Relaxed surfaces of NaKMgSnSe4 (P-42c)

Miller indices refer to the conventional cell with roughly a = 7.8 Å, c = 6.8 Å. A slab's termination, or an adsorbate's site, needn't be the most stable one. Unless it was free, the lattice is the bulk crystal's, which may come from another functional.

A (110) slab (4 K, 4 Mg, 4 Na, 16 Se and 4 Sn atoms), relaxed in r2SCAN+rVV10 with the first 8 atoms held:
32
Lattice="6.7578 0 0 0 11.0817 0 0 0 26.6417" pbc="T T F"
Se 3.321 2.696 12.501
Se 6.7 8.386 12.501
Na 1.689 0 13.321
Na 5.068 0 13.321
K 1.689 5.541 13.321
K 5.068 5.541 13.321
Se 6.7 2.696 14.141
Se 3.321 8.386 14.141
K 5.076 0.007 7.986
Na 5.044 5.501 8.495
Se 3.54 2.844 8.574
Se 6.488 8.195 8.555
Sn 1.808 2.734 10.447
Mg 1.569 8.389 10.441
Se 0.125 4.638 10.528
Se 0.166 0.79 10.556
Se 3.321 6.443 10.551
Sn 4.994 8.344 10.624
Se 3.376 10.287 10.613
Mg 5.158 2.691 10.67
Mg 1.779 2.691 15.972
Sn 1.615 8.344 16.017
Se 6.755 10.287 16.029
Se 3.545 0.79 16.085
Se 3.504 4.638 16.114
Se 6.7 6.443 16.09
Sn 5.187 2.734 16.195
Mg 4.948 8.389 16.201
Se 0.161 2.844 18.068
Na 1.665 5.501 18.147
Se 3.109 8.195 18.087
K 1.697 0.007 18.655

A (100) slab (4 K, 4 Mg, 4 Na, 16 Se and 4 Sn atoms), relaxed in r2SCAN+rVV10 with the first 12 atoms held:
32
Lattice="6.7578 0 0 0 7.836 0 0 0 30.072" pbc="T T F"
Mg 1.689 0 13.024
Sn 5.068 0 13.024
K 1.689 3.918 13.024
K 5.068 3.918 13.024
Se 3.436 1.326 14.456
Se 6.7 6.51 14.456
Se 0.057 2.486 15.616
Se 3.321 5.35 15.616
Na 1.689 0 16.942
Na 5.068 0 16.942
Sn 1.689 3.918 16.942
Mg 5.068 3.918 16.942
Se 0.072 2.37 7.725
Se 3.307 5.466 7.725
Sn 1.689 3.918 8.906
Mg 5.068 3.918 8.895
Na 1.689 0 9.304
Na 5.068 0 9.378
Se 3.331 2.479 10.266
Se 0.048 5.356 10.266
Se 6.706 1.343 11.617
Se 3.431 6.493 11.617
Se 3.321 2.482 18.26
Se 0.057 5.354 18.26
Se 6.699 1.347 19.532
Se 3.438 6.489 19.532
K 1.689 3.918 20.838
K 5.068 3.918 20.82
Mg 1.689 0 20.947
Sn 5.068 0 20.974
Se 3.43 1.399 22.301
Se 6.706 6.437 22.301

A (102) slab (8 K, 8 Mg, 8 Na, 32 Se and 8 Sn atoms), relaxed in r2SCAN+rVV10 with the first 28 atoms held:
64
Lattice="7.836 0 0 0 17.0668 0 0 0 28.3247" pbc="T T F"
Na 0 2.007 11.856
Mg 3.918 2.007 11.856
Na 0 10.54 11.856
Sn 3.918 10.54 11.856
Se 1.326 4.936 12.37
Se 6.51 13.515 12.476
Se 2.486 12.405 12.83
Se 5.35 3.917 12.935
Mg 0 6.943 13.408
K 3.918 6.943 13.408
Sn 0 15.476 13.408
K 3.918 15.476 13.408
Se 5.35 9.968 13.88
Se 2.486 1.481 13.985
Se 6.51 0.37 14.339
Se 1.326 8.949 14.445
Na 0 3.345 14.959
Sn 3.918 3.345 14.959
Na 0 11.878 14.959
Mg 3.918 11.878 14.959
Se 1.326 14.808 15.473
Se 6.51 6.32 15.578
Se 2.486 5.209 15.932
Se 5.35 13.788 16.038
Sn 0 8.28 16.51
K 3.918 8.28 16.51
Mg 0 16.814 16.51
K 3.918 16.814 16.51
Se 2.865 15.474 7.714
Na 0.574 3.608 7.819
Se 0.975 6.468 8.276
Na 7.173 9.019 8.985
Se 0.505 11.839 9.031
K 5.796 14.353 9.06
Mg 2.549 10.521 9.157
Sn 3.128 0.013 9.479
Se 4.918 11.206 9.601
Se 6.271 3.627 9.678
Se 2.31 2.376 9.823
K 3.717 5.641 9.966
Sn 7.674 5.589 10.353
Se 5.205 -0.001 10.883
Mg 0.944 13.41 10.936
Se 2.322 8.74 10.979
Se 1.15 15.953 11.124
Se 6.349 7.55 11.352
Se 6.397 10.302 16.851
Se 2.489 11.284 17.065
Se 5.047 2.886 17.328
Se 1.286 1.832 17.469
Mg 4.578 5.421 17.559
Sn 4.066 13.003 18.157
Na 0.087 13.313 18.157
Se 6.361 16.395 18.629
Sn 7.047 1.732 18.849
Se 0.767 7.923 18.904
Se 2.547 14.759 19.076
Mg 6.264 9.312 19.154
Se 4.749 7.197 19.389
Na 7.117 5.658 19.933
K 3.588 0.736 20.033
Se 5.513 11.808 19.989
K 2.809 9.987 20.129
Se 6.463 2.985 20.853

A (102) slab (12 K, 12 Mg, 12 Na, 48 Se and 12 Sn atoms), relaxed in r2SCAN+rVV10 with the first 28 atoms held:
96
Lattice="7.836 0 0 0 17.0668 0 0 0 34.5302" pbc="T T F"
Na 0 3.345 14.959
Sn 3.918 3.345 14.959
Na 0 11.878 14.959
Mg 3.918 11.878 14.959
Se 1.326 14.808 15.473
Se 6.51 6.32 15.578
Se 2.486 5.209 15.932
Se 5.35 13.788 16.038
Sn 0 8.28 16.51
K 3.918 8.28 16.51
Mg 0 16.814 16.51
K 3.918 16.814 16.51
Se 5.35 2.773 16.983
Se 2.486 11.352 17.088
Se 6.51 10.241 17.442
Se 1.326 1.753 17.547
Na 0 4.683 18.062
Mg 3.918 4.683 18.062
Na 0 13.216 18.062
Sn 3.918 13.216 18.062
Se 1.326 7.612 18.576
Se 6.51 16.191 18.681
Se 2.486 15.08 19.035
Se 5.35 6.592 19.141
Sn 0 1.085 19.613
K 3.918 1.085 19.613
Mg 0 9.618 19.613
K 3.918 9.618 19.613
Na 0.656 3.79 7.697
Se 2.928 15.461 7.773
Se 0.991 6.68 8.201
Na 7.075 9.12 8.895
Se 0.542 11.779 9.005
K 5.873 14.415 9.12
Mg 2.569 10.449 9.158
Se 6.243 3.815 9.415
Sn 3.116 0.049 9.51
Se 4.925 11.218 9.639
Se 2.291 2.427 9.754
K 3.691 5.708 9.904
Sn 7.638 5.733 10.221
Se 5.215 0.135 10.891
Mg 1.011 13.332 10.918
Se 2.403 8.67 10.989
Se 1.19 15.899 11.128
Se 6.315 7.637 11.322
Na 7.638 2.144 11.439
Mg 3.904 2.19 11.829
Na 0.013 10.239 11.949
Sn 3.968 10.463 11.869
Se 1.259 5.026 12.221
Se 6.65 13.438 12.448
Se 2.494 12.343 12.828
Se 5.343 3.99 12.962
K 3.927 15.378 13.225
K 3.841 6.874 13.378
Mg 7.792 6.928 13.386
Sn 7.816 15.478 13.424
Se 5.373 9.997 13.906
Se 2.478 1.512 13.954
Se 6.513 0.367 14.337
Se 1.317 8.929 14.441
Se 5.332 12.655 20.049
Se 2.53 4.161 20.238
Se 6.515 3.041 20.58
Se 1.377 11.525 20.612
Na 0.15 14.723 21.123
Sn 3.941 6.036 21.167
Mg 3.97 14.593 21.22
Na 0.18 6.194 21.454
Se 1.369 0.409 21.66
Se 6.509 8.979 21.829
Se 2.649 7.984 22.167
Se 5.424 16.426 22.398
Mg 0.039 2.351 22.714
Sn 7.821 11.019 22.67
K 3.785 11.247 22.73
K 3.876 2.286 22.845
Se 6.48 13.089 23.028
Se 2.469 14.06 23.338
Se 5.14 5.635 23.504
Se 1.362 4.46 23.677
Mg 4.713 8.22 23.742
Na 0.163 15.997 24.398
Sn 4.099 15.685 24.484
Se 6.413 2.026 24.869
Sn 7.1 4.431 25.028
Se 0.825 10.639 25.036
Mg 6.333 12.061 25.329
Se 2.603 0.383 25.418
Se 4.802 9.982 25.573
Na 7.159 8.424 26.146
K 3.666 3.475 26.288
Se 5.548 14.464 26.275
K 2.849 12.642 26.402
Se 6.525 5.728 27.012

A (212) slab (10 K, 10 Mg, 10 Na, 40 Se and 10 Sn atoms), relaxed in r2SCAN+rVV10 with the first 31 atoms held:
80
Lattice="10.3475 0 0 4.4134 16.4863 0 0 0 27.2138" pbc="T T F"
Se 5.573 5.809 11.691
Se 13.108 15.161 12.033
Sn 0.417 0.15 12.126
K 5.591 0.15 12.126
Mg 2.624 8.393 12.126
K 7.798 8.393 12.126
Se 4.769 9.896 12.137
Se 7.741 2.707 12.645
Se 10.826 9.612 13.005
Se 3.441 2.52 13.217
Sn 5.591 3.875 13.343
Na 10.765 3.875 13.343
Mg 7.798 12.118 13.343
Na 12.971 12.118 13.343
Se 10.023 13.499 13.386
Se 2.488 6.353 13.763
Se 5.573 13.258 14.123
Se 8.694 6.123 14.466
Se 0.356 0.859 14.569
K 5.591 7.599 14.559
Sn 10.765 7.599 14.559
K 7.798 15.842 14.559
Mg 12.971 15.842 14.559
Se 7.741 10.156 15.077
Se 6.413 0.575 15.437
Se 3.441 9.969 15.649
Mg 3.384 3.08 15.775
Na 8.558 3.08 15.775
Se 5.609 4.462 15.818
Sn 5.591 11.323 15.775
Na 10.765 11.323 15.775
Se 4.552 11.32 7.858
Se 7.783 4.118 8.407
Sn 10.209 4.957 8.472
Na 5.266 5.695 8.594
Se 4.706 13.569 8.627
Na 7.5 15.226 8.585
Se 3.341 3.495 8.687
Se 4.597 1.415 8.939
Se 6.853 8.065 8.92
K 7.846 1.137 9.328
K 10.049 9.133 9.286
Se 10.336 14.752 9.273
Se 2.773 7.838 9.549
Sn 4.85 9.348 9.624
Mg 12.727 13.765 9.63
Se 12.064 11.497 10.459
Mg 2.802 1.782 10.639
Se 10.637 2.191 10.682
Se 7.865 11.503 10.787
Mg 7.841 4.726 10.903
Se 10.08 6.009 10.87
Sn 9.985 12.829 10.942
Na 2.712 5.245 10.969
Na 5.337 12.817 11.265
Se 6.963 15.538 11.416
Se 12.947 13.87 16.316
Se 1.147 4.035 16.631
Mg 8.362 6.54 17.001
K 3.245 6.654 17.128
Se 10.58 8.165 17.092
Se 8.956 13.436 17.099
Sn 10.841 15.167 17.065
K 5.67 15.269 17.215
Se 3.638 1.028 17.286
Mg 3.127 11.456 17.818
Se 6.3 7.804 17.917
Na 8.145 10.028 17.973
Se 5.622 12.041 18.226
Na 5.865 2.356 18.601
Sn 1.967 2.46 18.555
Se 8.088 4.487 18.613
Mg 10.32 13.262 19.28
Se 10.49 1.085 19.488
Se 11.001 15.72 19.534
Se 3.573 4.167 19.744
K 10.918 5.566 19.669
Sn 6.142 5.866 19.7
Se 11.843 11.416 19.69
K 13.887 14.381 20.108

A (201) slab (8 K, 8 Mg, 8 Na, 32 Se and 8 Sn atoms), relaxed in r2SCAN+rVV10 with the first 28 atoms held:
64
Lattice="7.836 0 0 0 15.6229 0 0 0 28.2056" pbc="T T F"
Na 0 0.454 11.589
Mg 3.918 0.454 11.589
Sn 0 8.266 11.589
K 3.918 8.266 11.589
Se 5.35 13.901 11.861
Se 6.51 6.136 12.009
Se 1.326 13.418 12.922
Se 2.486 5.455 12.955
Na 0 3.378 13.284
Sn 3.918 3.378 13.284
Mg 0 11.189 13.284
K 3.918 11.189 13.284
Se 2.486 1.3 13.613
Se 1.326 8.96 13.647
Se 6.51 0.619 14.559
Se 5.35 8.477 14.708
Na 0 6.301 14.979
Mg 3.918 6.301 14.979
Sn 0 14.112 14.979
K 3.918 14.112 14.979
Se 5.35 4.124 15.25
Se 6.51 11.982 15.399
Se 1.326 3.642 16.311
Se 2.486 11.301 16.345
Mg 0 1.412 16.674
K 3.918 1.412 16.674
Na 0 9.224 16.674
Sn 3.918 9.224 16.674
Se 6.157 4.439 7.713
K 3.74 1.846 7.793
Se 5.606 12.425 7.965
Se 5.226 7.973 8.339
Na 7.686 9.832 8.376
Se 6.532 0.285 8.539
Mg 4.605 10.261 8.897
Sn 7.19 2.587 8.997
Mg 6.914 6.333 9.296
Se 1.314 7.662 9.501
Se 2.453 15.197 9.57
K 3.569 5.316 9.735
Sn 4.015 13.242 9.792
Na 7.823 13.25 9.927
Se 2.543 11.151 10.112
Se 1.406 2.99 10.261
Se 6.489 10.412 11.201
Se 5.313 2.594 11.27
Se 2.477 7.12 16.995
Se 1.34 14.857 17.034
Se 6.465 6.367 17.95
Se 5.484 14.344 18.303
Sn 0.035 4.266 18.422
K 3.914 4.294 18.422
Na 7.263 11.96 18.552
Se 6.467 2.204 18.767
Se 5.152 9.89 18.781
Mg 2.835 11.131 18.961
Mg 0.702 7.268 19.146
Sn 3.381 14.811 19.48
Se 2.566 1.451 19.846
Se 0.996 9.604 19.784
Na 0.031 15.528 19.856
Se 1.437 5.136 20.368
K 3.847 7.627 20.517
Se 2.031 13.021 20.518

A (111) slab (6 K, 6 Mg, 6 Na, 24 Se and 6 Sn atoms), relaxed in r2SCAN+rVV10 with the first 18 atoms held:
48
Lattice="10.3475 0 0 4.4134 9.359 0 0 0 28.2992" pbc="T T F"
Se 6.901 5.347 11.95
Se 4.892 8.691 12.065
Se 2.76 4.942 12.569
Na 2.624 1.664 13.042
Mg 7.798 1.664 13.042
Sn 4.831 6.343 13.042
K 10.004 6.343 13.042
Se 10.023 2.986 13.442
Se 5.573 2.562 14.092
Se 12.154 8.678 14.207
Se 7.854 8.348 14.711
Na 0.417 0.265 15.184
Sn 5.591 0.265 15.184
Mg 2.624 4.944 15.184
K 7.798 4.944 15.184
Se 4.769 6.392 15.585
Se 2.488 2.548 16.234
Se 10.826 5.893 16.349
K 0.031 0.009 8.273
Se 7.238 7.814 8.274
Se 4.569 4.039 8.407
Sn 4.286 0.499 8.777
Na 7.264 4.945 8.928
Se 3.966 6.302 9.075
Mg 2.328 4.496 9.732
Se 10.144 5.283 9.814
Se 1.817 1.998 10.11
Se 7.868 1.739 10.351
Sn 9.976 3.016 10.912
Mg 7.031 7.782 10.853
K 12.181 7.878 10.897
Na 5.203 3.007 11.109
Se 9.147 9.242 11.288
Se 8.715 2.169 17.057
Na 12.799 7.96 17.107
K 5.748 3.596 17.4
Sn 10.807 3.585 17.4
Mg 7.903 8.119 17.372
Se 5.657 0.199 17.753
Se 5.602 9.248 17.922
Se 3.54 5.392 18.784
Se 7.497 6.281 19.187
Mg 9.76 1.225 19.341
Sn 5.121 7.216 19.413
K 3.289 1.988 19.506
Se 10.836 3.491 19.955
Na 11.708 6.375 20.24
Se 13.866 8.585 20.937

A (212) slab (10 K, 10 Mg, 10 Na, 40 Se and 10 Sn atoms), relaxed in r2SCAN+rVV10 with the first 26 atoms held:
80
Lattice="10.3475 0 0 4.4134 16.4863 0 0 0 27.7649" pbc="T T F"
Se 6.22 13.333 11.947
Se 4.892 3.752 12.307
Se 12.268 13.146 12.519
Mg 1.864 6.257 12.645
Na 7.037 6.257 12.645
Sn 4.07 14.501 12.645
Na 9.244 14.501 12.645
Se 4.089 7.639 12.688
Se 6.901 0.493 13.065
Se 9.986 7.398 13.425
Se 2.76 0.263 13.768
Sn 4.831 1.739 13.861
K 10.004 1.739 13.861
Mg 7.037 9.982 13.861
K 12.211 9.982 13.861
Se 9.183 11.485 13.871
Se 1.807 4.296 14.379
Se 4.892 11.201 14.739
Se 7.854 4.109 14.951
Na 4.831 5.463 15.077
Sn 10.004 5.463 15.077
Na 7.037 13.706 15.077
Mg 12.211 13.706 15.077
Se 4.089 15.088 15.12
Se 6.901 7.941 15.498
Se 9.986 14.847 15.858
Se 0.905 2.023 8.124
Na 14.087 15.962 8.185
K 4.023 3.577 8.378
Se 7.2 1.562 8.667
Se 3.88 9.157 8.67
K 6.027 11.643 8.694
Se 13.407 13.315 8.796
Mg 11.62 11.753 9.326
Sn 9.279 2.729 9.364
Se 6.123 5.667 9.803
Se 9.203 12.754 9.818
Na 11.224 15.066 9.845
Se 4.23 0.272 10.059
Se 1.949 5.723 10.103
Sn 4.113 7.152 10.111
Na 9.575 6.974 10.269
Se 11.274 9.571 10.624
Mg 6.075 1.853 10.966
Se 10.172 0.05 11.118
Mg 6.683 15.748 11.116
K 2.014 2.737 11.303
Se 7.117 9.322 11.342
Se 9.194 4.068 11.394
K 4.09 10.773 11.407
Sn 9.184 10.762 11.401
K 9.868 9.156 16.218
Mg 2.626 0.834 16.291
K 7.629 0.915 16.336
Se 2.701 7.803 16.287
Sn 4.84 9.182 16.288
Se 4.665 2.337 16.414
Se 12.122 11.694 16.839
Se 10.755 1.968 17.118
Na 4.754 12.688 17.33
Mg 7.924 4.605 17.482
Sn 10.012 12.981 17.526
Na 2.189 4.434 17.606
Se 10.058 6.064 17.572
Se 8.003 11.411 17.734
Se 6.967 15.174 17.818
Se 5.635 5.837 18.044
Sn 4.7 16.162 18.052
Mg 12.692 9.177 18.39
Se 4.771 10.022 18.756
Sn 5.32 3.583 19.016
K 7.706 8.09 18.984
Se 13.153 14.967 18.958
Se 7.607 2.634 19.203
K 5.247 0.074 19.338
Mg 9.44 11.168 19.838
Na 12.788 12.037 19.868
Se 3.254 2.771 19.952
Se 10.282 13.514 20.045
Se 10.925 9.275 20.144

A (212) slab (16 K, 16 Mg, 16 Na, 64 Se and 16 Sn atoms), relaxed in r2SCAN+rVV10 with the first 24 atoms held:
128
Lattice="10.3475 0 0 4.4134 16.4863 0 0 0 35.062" pbc="T T F"
Se 9.986 14.847 15.858
Se 2.76 7.712 16.2
Mg 2.624 0.944 16.293
K 7.798 0.944 16.293
Se 4.769 2.447 16.304
Sn 4.831 9.188 16.293
K 10.004 9.188 16.293
Se 12.154 11.745 16.812
Se 10.826 2.164 17.172
Se 7.854 11.558 17.384
Na 2.624 4.669 17.51
Mg 7.798 4.669 17.51
Na 4.831 12.912 17.51
Sn 10.004 12.912 17.51
Se 10.023 6.05 17.553
Se 6.901 15.39 17.93
Se 5.573 5.809 18.29
Se 13.108 15.161 18.633
Sn 0.417 0.15 18.726
K 5.591 0.15 18.726
Mg 2.624 8.393 18.726
K 7.798 8.393 18.726
Se 4.769 9.896 18.736
Se 7.741 2.707 19.244
Se 0.932 1.974 8.112
Na 14.333 15.784 8.232
K 4.136 3.501 8.4
Se 7.201 1.466 8.644
Se 3.741 9.395 8.61
K 6.142 11.687 8.735
Se 13.455 13.188 8.773
Mg 12.018 11.193 9.15
Na 11.069 14.764 9.11
Se 6.069 5.929 9.331
Sn 9.294 2.571 9.394
Se 9.422 12.368 9.5
Se 1.966 5.718 9.949
Sn 4.039 7.255 9.936
Se 8.683 16.431 10.022
Na 9.586 6.969 10.11
Se 11.269 9.346 10.821
Mg 6.072 1.489 10.95
Se 10.203 0.016 11.051
K 2.028 2.737 11.275
Se 9.236 4.123 11.288
Se 7.12 9.276 11.289
Mg 6.727 15.737 11.329
Sn 9.219 10.686 11.364
K 4.175 10.794 11.486
Se 6.202 13.321 12.01
Se 4.983 3.599 12.132
Na 6.878 6.065 12.086
Na 9.671 14.363 12.172
Mg 1.875 6.292 12.473
Se 4.096 7.62 12.568
Se 12.261 13.022 12.567
Sn 3.985 14.46 12.585
Se 6.869 0.344 13.167
Se 9.966 7.36 13.404
K 9.895 1.834 13.709
Se 2.729 0.317 13.792
Mg 7.043 9.899 13.799
K 12.239 9.919 13.845
Se 9.153 11.484 13.816
Sn 4.872 1.748 13.852
Se 1.808 4.309 14.351
Na 4.773 5.585 14.727
Se 4.929 11.201 14.781
Na 7.143 13.64 14.851
Se 7.833 4.08 15.012
Sn 9.987 5.445 15.031
Mg 12.204 13.714 15.052
Se 4.057 15.096 15.082
Se 6.888 7.913 15.557
Se 10.821 9.618 19.634
Na 10.706 3.925 19.676
Na 12.939 12.035 19.817
Se 3.456 2.501 19.887
Sn 5.589 3.877 19.895
Mg 7.784 12.108 19.905
Se 10.021 13.476 20.028
Se 2.494 6.32 20.401
Se 5.545 13.254 20.725
Se 8.723 6.084 21.057
K 5.555 7.6 21.12
Sn 10.778 7.585 21.116
K 7.797 15.775 21.131
Mg 12.984 15.8 21.139
Se 0.352 0.864 21.201
Se 7.738 10.169 21.711
Se 6.484 0.61 22.096
Na 8.661 3.106 22.149
Se 3.43 9.934 22.237
Sn 5.562 11.313 22.348
Mg 3.343 2.939 22.419
Na 10.646 11.385 22.382
Se 5.492 4.366 22.506
Se 12.827 13.835 22.885
Se 1.189 4.157 23.254
Mg 8.616 6.716 23.557
Se 10.632 8.255 23.627
Se 8.663 13.686 23.591
K 5.448 14.982 23.568
K 3.192 6.744 23.667
Sn 10.783 15.09 23.661
Se 3.266 0.966 24.186
Se 6.355 7.793 24.328
Na 6.78 1.982 24.725
Mg 3.494 10.441 24.771
Se 5.625 11.894 24.841
Sn 1.203 2.302 24.928
Na 8.058 10.227 24.939
Se 8.516 4.512 25.007
Sn 6.19 5.421 25.066
Se 9.56 0.72 25.162
Se 11.559 11.678 25.361
Mg 8.247 15.039 25.726
Se 10.685 15.876 26.136
Se 4.338 4.397 26.249
Sn 11.264 9.423 26.329
K 13.64 13.899 26.362
Se 3.198 8.473 26.5
K 11.215 5.845 26.653
Na 4.174 1.591 27.02
Mg 0.726 0.428 27.229
Se 9.196 8.525 27.173
Se 1.541 2.788 27.442
Se 6.439 14.889 27.428

A (112) slab (8 K, 8 Mg, 8 Na, 32 Se and 8 Sn atoms), relaxed in r2SCAN+rVV10 with the first 26 atoms held:
64
Lattice="11.0817 0 0 0 12.9797 0 0 0 27.0993" pbc="T T F"
K 0 1.427 11.729
Na 5.541 1.427 11.729
Se 0.82 4.765 11.74
Na 0 7.916 11.729
K 5.541 7.916 11.729
Se 4.721 11.255 11.74
Se 4.721 4.638 11.817
Se 0.82 11.128 11.817
Se 8.237 2.977 12.696
Se 8.386 9.466 12.696
Sn 2.77 5.551 13.172
Mg 8.311 5.551 13.172
Sn 2.77 12.041 13.172
Mg 8.311 12.041 13.172
Se 2.845 1.576 13.55
Se 2.696 8.066 13.55
Se 6.361 0.034 14.624
K 0 3.186 14.614
Na 5.541 3.186 14.614
Se 10.262 6.524 14.624
Na 0 9.676 14.614
K 5.541 9.676 14.614
Se 6.361 6.397 14.702
Se 10.262 12.887 14.702
Se 2.845 4.736 15.58
Se 2.696 11.226 15.58
K 10.69 12.899 8.421
Se 3.741 9.543 8.457
K 5.536 5.977 8.611
Se 6.216 9.535 8.59
Se 10.077 9.418 8.838
Se 10.296 3.143 8.92
Na 10.731 6.009 9.044
Na 5.663 12.975 8.967
Se 6.103 2.852 9.128
Se 2.739 0.953 9.454
Se 2.853 7.694 9.577
Mg 2.755 11.452 10.145
Sn 8.221 3.669 10.214
Sn 8.263 10.263 10.284
Se 8.245 6.243 10.632
Se 8.191 12.779 10.633
Mg 2.818 3.082 10.925
Sn 8.336 0.75 16.043
Sn 8.288 7.242 16.035
Mg 2.725 7.398 16.067
Mg 2.822 0.866 16.164
Se 8.147 3.263 16.523
Se 8.49 9.76 16.477
Na 5.379 5.403 17.364
Na 0.174 11.917 17.461
Se 0.892 1.719 17.592
Se 4.611 8.203 17.593
K 0.08 4.894 17.743
K 5.448 11.412 17.707
Se 0.925 8.206 17.84
Se 4.552 2.059 17.864
Mg 6.968 1.987 18.379
Mg 9.611 8.517 18.379
Se 8.291 6.381 18.458
Se 8.297 12.847 18.463
Se 2.522 11.575 19.098
Sn 2.923 8.91 19.535
Sn 2.545 1.245 19.613
